Relaxed structures: P6/mmm YSi2(10-11) on Im-3m K(100)

5 cells of YSi2(10-11) on 4 of K(100), with [10-1-2] along [001]; the film is strained by +4.3% and −0.1% in the plane and −1.6% along its normal. The learned potential PET-MAD placed the film on the substrate, for up to three pairs of terminations. DFT then relaxed up to 6 Å on each side of the interface, with the rest of the substrate held and the rest of the film rigid, and the same atoms of each slab alone.

The interface (20 K, 50 Si and 25 Y atoms), relaxed in r2SCAN+rVV10:
95
Lattice="-10.608 0 0 -5.304 -10.608 0 0 0 38.4" pbc="T T F"
K -10.607 -5.305 7.452
K -5.303 -5.305 7.452
K -10.607 -0.001 7.452
K -5.303 -0.001 7.452
K -13.259 -7.961 10.101
K -7.955 -7.961 10.101
K -7.955 -2.657 10.101
K -2.651 -2.657 10.101
K -10.608 -5.304 12.75
K -5.304 -5.304 12.75
K -5.304 0 12.75
K 0 0 12.75
K -7.997 -2.754 14.493
K -2.718 -2.291 15.847
K -8.444 -7.953 16.169
K -12.358 -7.447 16.831
K -5.195 -9.85 17.222
K -5.628 -5.366 17.218
K -6.094 -0.963 17.218
K -10.334 -3.654 17.374
Si -1.895 -1.238 19.443
Si -7.172 -7.602 19.505
Si -12.567 -5.401 19.534
Si -7.224 -3.323 19.542
Si -12.59 -9.645 19.598
Y -9.472 -9.691 20.255
Y -4.167 -7.575 20.304
Si -11.714 -7.524 20.348
Y -9.445 -5.522 20.305
Y -4.166 -3.321 20.276
Y -9.452 -1.233 20.315
Si -6.419 -9.729 20.404
Si -6.433 -5.448 20.431
Si -11.71 -3.32 20.418
Si -6.439 -1.173 20.429
Si -5.002 -9.719 22.311
Si -10.324 -7.598 22.293
Si -4.992 -5.463 22.312
Si -10.292 -3.364 22.317
Si -4.991 -1.216 22.302
Y -12.572 -9.69 22.704
Y -7.268 -7.588 22.691
Y -12.572 -5.447 22.697
Y -7.265 -3.335 22.701
Y -1.963 -1.218 22.685
Si -9.554 -9.694 23.086
Si -4.259 -7.582 23.103
Si -9.564 -5.48 23.106
Si -4.254 -3.33 23.095
Si -9.569 -1.222 23.111
Si -8.048 -9.745 24.857
Si -13.352 -7.624 24.857
Si -8.048 -5.502 24.857
Si -2.744 -3.38 24.857
Si -8.048 -1.259 24.857
Y -5.024 -9.745 25.278
Y -10.328 -7.623 25.278
Y -5.024 -5.502 25.278
Y -10.328 -3.38 25.278
Y -5.024 -1.259 25.278
Si -12.6 -9.744 25.697
Si -7.296 -7.623 25.697
Si -12.6 -5.501 25.697
Si -7.296 -3.379 25.697
Si -1.992 -1.258 25.697
Si -11.015 -9.75 27.44
Si -5.711 -7.628 27.44
Si -11.015 -5.507 27.44
Si -5.711 -3.385 27.44
Si -11.015 -1.263 27.44
Y -8.022 -9.746 27.844
Y -13.326 -7.624 27.844
Y -8.022 -5.503 27.844
Y -2.718 -3.381 27.844
Y -8.022 -1.259 27.844
Si -4.963 -9.75 28.255
Si -10.267 -7.628 28.255
Si -4.963 -5.507 28.255
Si -10.267 -3.385 28.255
Si -4.963 -1.263 28.255
Si -14.151 -9.751 30.17
Si -8.847 -7.629 30.17
Si -3.543 -5.508 30.17
Si -8.847 -3.386 30.17
Si -3.543 -1.264 30.17
Y -11.109 -9.745 30.327
Y -5.805 -7.623 30.327
Y -11.109 -5.502 30.327
Y -5.805 -3.38 30.327
Y -11.109 -1.258 30.327
Si -8.029 -9.749 30.974
Si -13.333 -7.628 30.974
Si -8.029 -5.506 30.974
Si -2.725 -3.384 30.974
Si -8.029 -1.263 30.974

The strained slab of P6/mmm YSi2(10-11) alone (50 Si and 25 Y atoms), relaxed in r2SCAN+rVV10:
75
Lattice="-10.608 0 0 -5.304 -10.608 0 0 0 25.6" pbc="T T F"
Si -12.478 -9.691 7.172
Si -7.174 -7.569 7.172
Si -12.478 -5.448 7.172
Si -7.174 -3.326 7.172
Si -1.87 -1.205 7.172
Y -9.373 -9.684 7.765
Si -6.277 -9.682 7.843
Si -11.581 -7.561 7.843
Y -4.069 -7.563 7.765
Y -9.373 -5.441 7.765
Si -6.277 -5.439 7.843
Si -11.581 -3.318 7.843
Y -4.069 -3.319 7.765
Y -9.373 -1.198 7.765
Si -6.277 -1.196 7.843
Si -4.909 -9.696 9.824
Si -10.213 -7.575 9.824
Si -4.909 -5.453 9.824
Si -10.213 -3.331 9.824
Si -4.909 -1.21 9.824
Y -12.476 -9.689 10.248
Y -7.172 -7.568 10.249
Y -12.476 -5.446 10.249
Y -7.172 -3.324 10.248
Y -1.868 -1.203 10.248
Si -9.452 -9.694 10.604
Si -4.148 -7.572 10.604
Si -9.452 -5.451 10.604
Si -4.148 -3.329 10.604
Si -9.452 -1.207 10.604
Si -7.95 -9.707 12.382
Si -13.254 -7.585 12.382
Si -7.95 -5.463 12.382
Si -2.646 -3.342 12.382
Si -7.95 -1.22 12.382
Y -4.926 -9.707 12.803
Y -10.23 -7.585 12.803
Y -4.926 -5.463 12.803
Y -10.23 -3.342 12.803
Y -4.926 -1.22 12.803
Si -12.502 -9.706 13.222
Si -7.198 -7.584 13.222
Si -12.502 -5.463 13.222
Si -7.198 -3.341 13.222
Si -1.894 -1.219 13.222
Si -10.917 -9.711 14.965
Si -5.613 -7.59 14.965
Si -10.917 -5.468 14.965
Si -5.613 -3.347 14.965
Si -10.917 -1.225 14.965
Y -7.924 -9.707 15.369
Y -13.228 -7.586 15.369
Y -7.924 -5.464 15.369
Y -2.62 -3.343 15.369
Y -7.924 -1.221 15.369
Si -4.865 -9.711 15.78
Si -10.169 -7.59 15.78
Si -4.865 -5.468 15.78
Si -10.169 -3.347 15.78
Si -4.865 -1.225 15.78
Si -14.053 -9.712 17.695
Si -8.748 -7.591 17.695
Si -3.445 -5.469 17.695
Si -8.748 -3.348 17.695
Si -3.445 -1.226 17.695
Y -11.011 -9.706 17.853
Y -5.707 -7.585 17.853
Y -11.011 -5.463 17.853
Y -5.707 -3.341 17.853
Y -11.011 -1.22 17.853
Si -7.931 -9.711 18.499
Si -13.235 -7.589 18.499
Si -7.931 -5.468 18.499
Si -2.627 -3.346 18.499
Si -7.931 -1.224 18.499
